Relaxed structures: P63/mmc Re(10-10) on Pnma FeB(001)

4 cells of Re(10-10) on 3 of FeB(001), with [1-210] along [100]; the film is strained by −0.4% and −1.7% in the plane and +1.0% along its normal. The learned potential PET-MAD placed the film on the substrate, for up to three pairs of terminations. DFT then relaxed up to 6 Å on each side of the interface, with the rest of the substrate held and the rest of the film rigid, and the same atoms of each slab alone.

The interface (B36Fe36Re40), relaxed in r2SCAN+rVV10:
112
Lattice="0 5.4772 0 -8.7472 0 0 0 0 38.4" pbc="T T F"
Fe -6.56 3.719 7.662
Fe -3.645 3.719 7.662
Fe -0.729 3.719 7.662
B -8.018 5.282 7.68
B -5.103 5.282 7.68
B -2.187 5.282 7.68
B -6.56 0.195 8.612
B -3.645 0.195 8.612
B -0.729 0.195 8.612
Fe -8.018 1.758 8.63
Fe -5.103 1.758 8.63
Fe -2.187 1.758 8.63
B -6.56 2.934 9.714
B -3.645 2.934 9.714
B -0.729 2.934 9.714
Fe -8.018 4.497 9.696
Fe -5.103 4.497 9.696
Fe -2.187 4.497 9.696
B -8.018 2.543 10.646
B -5.103 2.543 10.646
B -2.187 2.543 10.646
Fe -6.56 0.98 10.664
Fe -3.645 0.98 10.664
Fe -0.729 0.98 10.664
Fe -6.56 3.719 11.729
Fe -3.645 3.719 11.729
Fe -0.729 3.719 11.729
B -8.018 5.282 11.748
B -5.103 5.282 11.748
B -2.187 5.282 11.748
B -6.56 0.195 12.679
B -3.645 0.195 12.679
B -0.729 0.195 12.679
Fe -8.018 1.758 12.697
Fe -5.103 1.758 12.697
Fe -2.187 1.758 12.697
B -6.56 2.934 13.781
B -3.645 2.934 13.781
B -0.729 2.934 13.781
Fe -8.018 4.497 13.763
Fe -5.103 4.497 13.763
Fe -2.187 4.497 13.763
Fe -6.559 0.993 14.745
Fe -0.73 0.993 14.745
B -8.018 2.542 14.702
B -5.103 2.548 14.713
B -2.187 2.548 14.713
Fe -3.645 1.004 14.751
Fe -6.566 3.68 15.806
Fe -3.645 3.683 15.81
Fe -0.724 3.68 15.806
B -8.018 5.261 15.82
B -5.09 5.276 15.794
B -2.199 5.276 15.794
B -6.557 0.154 16.698
B -3.644 0.183 16.746
B -0.732 0.154 16.699
Fe -8.018 1.78 16.746
Fe -5.107 1.771 16.802
Fe -2.182 1.771 16.802
Fe -5.1 4.477 17.777
Fe -2.188 4.477 17.778
B -3.645 2.969 17.893
Fe -8.018 4.442 17.887
B -6.569 2.948 18.006
B -0.719 2.948 18.006
Fe -6.668 0.892 18.624
Fe -0.621 0.894 18.626
Fe -3.645 0.99 18.854
B -8.017 2.536 18.924
B -5.053 2.658 18.871
B -2.236 2.657 18.869
Re -5.901 4.325 20.255
Re -1.397 4.326 20.256
Re -5.715 1.562 20.662
Re -1.583 1.562 20.662
Re -8.023 0.19 21.193
Re -3.649 0.128 21.333
Re -8.023 2.902 21.251
Re -3.649 2.958 21.277
Re -5.846 0.188 22.873
Re -1.452 0.188 22.874
Re -5.859 2.965 22.856
Re -1.439 2.965 22.856
Re -3.649 1.583 23.646
Re -8.023 4.323 23.613
Re -8.023 1.576 23.652
Re -3.649 4.306 23.683
Re -5.828 1.581 25.25
Re -1.47 1.581 25.25
Re -5.845 4.318 25.262
Re -1.453 4.318 25.262
Re -8.022 0.209 26.061
Re -3.649 0.209 26.061
Re -8.022 2.948 26.061
Re -3.649 2.948 26.061
Re -5.837 0.208 27.673
Re -1.464 0.208 27.673
Re -5.837 2.947 27.673
Re -1.464 2.947 27.673
Re -8.022 1.579 28.5
Re -3.649 1.579 28.5
Re -8.022 4.317 28.5
Re -3.649 4.317 28.5
Re -5.835 1.582 30.085
Re -1.461 1.582 30.085
Re -5.835 4.32 30.085
Re -1.461 4.32 30.085
Re -8.024 0.205 30.749
Re -3.651 0.205 30.749
Re -8.024 2.944 30.749
Re -3.651 2.944 30.749

The strained slab of P63/mmc Re(10-10) alone (Re40), relaxed in r2SCAN+rVV10:
40
Lattice="0 5.4772 0 -8.7472 0 0 0 0 24" pbc="T T F"
Re -5.837 1.573 6.928
Re -1.464 1.573 6.928
Re -5.837 4.311 6.928
Re -1.464 4.311 6.928
Re -8.024 0.205 7.582
Re -3.65 0.205 7.582
Re -8.024 2.944 7.582
Re -3.65 2.944 7.582
Re -5.837 0.205 9.2
Re -1.464 0.205 9.2
Re -5.837 2.943 9.2
Re -1.464 2.943 9.2
Re -8.024 1.574 9.976
Re -3.651 1.574 9.976
Re -8.024 4.313 9.976
Re -3.651 4.313 9.976
Re -5.838 1.574 11.6
Re -1.464 1.574 11.6
Re -5.838 4.312 11.6
Re -1.464 4.312 11.6
Re -8.024 0.205 12.393
Re -3.65 0.205 12.393
Re -8.024 2.943 12.393
Re -3.65 2.943 12.393
Re -5.839 0.204 14.006
Re -1.466 0.204 14.006
Re -5.839 2.942 14.006
Re -1.466 2.942 14.006
Re -8.024 1.574 14.832
Re -3.65 1.574 14.832
Re -8.024 4.312 14.832
Re -3.65 4.312 14.832
Re -5.836 1.577 16.418
Re -1.463 1.577 16.418
Re -5.836 4.316 16.418
Re -1.463 4.316 16.418
Re -8.026 0.201 17.081
Re -3.652 0.201 17.081
Re -8.026 2.939 17.081
Re -3.652 2.939 17.081

The interface (B36Fe36Re40), relaxed in r2SCAN+rVV10:
112
Lattice="0 5.4772 0 -8.7472 0 0 0 0 38.4" pbc="T T F"
Fe -6.56 0.98 7.64
Fe -3.645 0.98 7.64
Fe -0.729 0.98 7.64
B -8.018 2.543 7.622
B -5.103 2.543 7.622
B -2.187 2.543 7.622
Fe -6.56 3.719 8.706
Fe -3.645 3.719 8.706
Fe -0.729 3.719 8.706
B -8.018 5.282 8.724
B -5.103 5.282 8.724
B -2.187 5.282 8.724
B -6.56 0.195 9.655
B -3.645 0.195 9.655
B -0.729 0.195 9.655
Fe -8.018 1.758 9.673
Fe -5.103 1.758 9.673
Fe -2.187 1.758 9.673
Fe -8.018 4.497 10.739
Fe -5.103 4.497 10.739
Fe -2.187 4.497 10.739
B -6.56 2.934 10.757
B -3.645 2.934 10.757
B -0.729 2.934 10.757
Fe -6.56 0.98 11.707
Fe -3.645 0.98 11.707
Fe -0.729 0.98 11.707
B -8.018 2.543 11.689
B -5.103 2.543 11.689
B -2.187 2.543 11.689
Fe -6.56 3.719 12.773
Fe -3.645 3.719 12.773
Fe -0.729 3.719 12.773
B -8.018 5.282 12.791
B -5.103 5.282 12.791
B -2.187 5.282 12.791
B -6.56 0.195 13.723
B -3.645 0.195 13.723
B -0.729 0.195 13.723
Fe -8.018 1.758 13.741
Fe -5.103 1.758 13.741
Fe -2.187 1.758 13.741
B -6.554 2.951 14.814
B -3.653 2.951 14.814
B -0.73 2.961 14.789
Fe -8.005 4.517 14.795
Fe -5.104 4.525 14.828
Fe -2.202 4.518 14.795
Fe -0.731 1.047 15.738
B -8.014 2.578 15.74
B -2.195 2.578 15.74
Fe -6.535 1.015 15.799
Fe -3.674 1.015 15.8
B -5.104 2.577 15.768
Fe -6.556 3.728 16.847
Fe -3.654 3.729 16.846
Fe -0.732 3.722 16.779
B -8.006 5.373 16.759
B -2.205 5.374 16.76
B -5.106 5.325 16.944
B -0.732 0.302 17.663
B -6.601 0.242 17.883
B -3.612 0.244 17.884
Fe -5.108 1.785 17.913
Fe -8.088 1.882 17.857
Fe -2.122 1.883 17.859
Fe -8.159 4.622 18.628
Fe -2.055 4.623 18.629
B -6.531 2.849 18.895
B -3.683 2.853 18.888
Fe -5.108 4.429 18.926
B -0.737 3.321 19.461
Re -7.058 0.874 20.166
Re -3.169 0.875 20.163
Re -7.38 3.603 20.649
Re -2.85 3.604 20.648
Re -0.741 5.085 21.145
Re -5.114 2.342 21.236
Re -0.742 2.139 21.263
Re -5.114 5.037 21.376
Re -7.309 5.054 22.842
Re -2.922 5.055 22.841
Re -7.293 2.271 22.872
Re -2.938 2.271 22.871
Re -0.742 3.652 23.615
Re -5.115 0.938 23.651
Re -0.742 0.889 23.685
Re -5.115 3.651 23.689
Re -7.291 0.929 25.265
Re -2.941 0.929 25.265
Re -7.322 3.67 25.25
Re -2.91 3.67 25.25
Re -5.116 2.295 26.068
Re -0.742 2.295 26.068
Re -5.116 5.034 26.068
Re -0.742 5.034 26.068
Re -7.304 2.295 27.68
Re -2.931 2.295 27.68
Re -7.304 5.033 27.68
Re -2.931 5.033 27.68
Re -5.116 0.926 28.507
Re -0.742 0.926 28.507
Re -5.116 3.665 28.507
Re -0.742 3.665 28.507
Re -7.302 0.93 30.093
Re -2.928 0.93 30.093
Re -7.302 3.668 30.093
Re -2.928 3.668 30.093
Re -5.118 2.292 30.756
Re -0.744 2.292 30.756
Re -5.118 5.03 30.756
Re -0.744 5.03 30.756
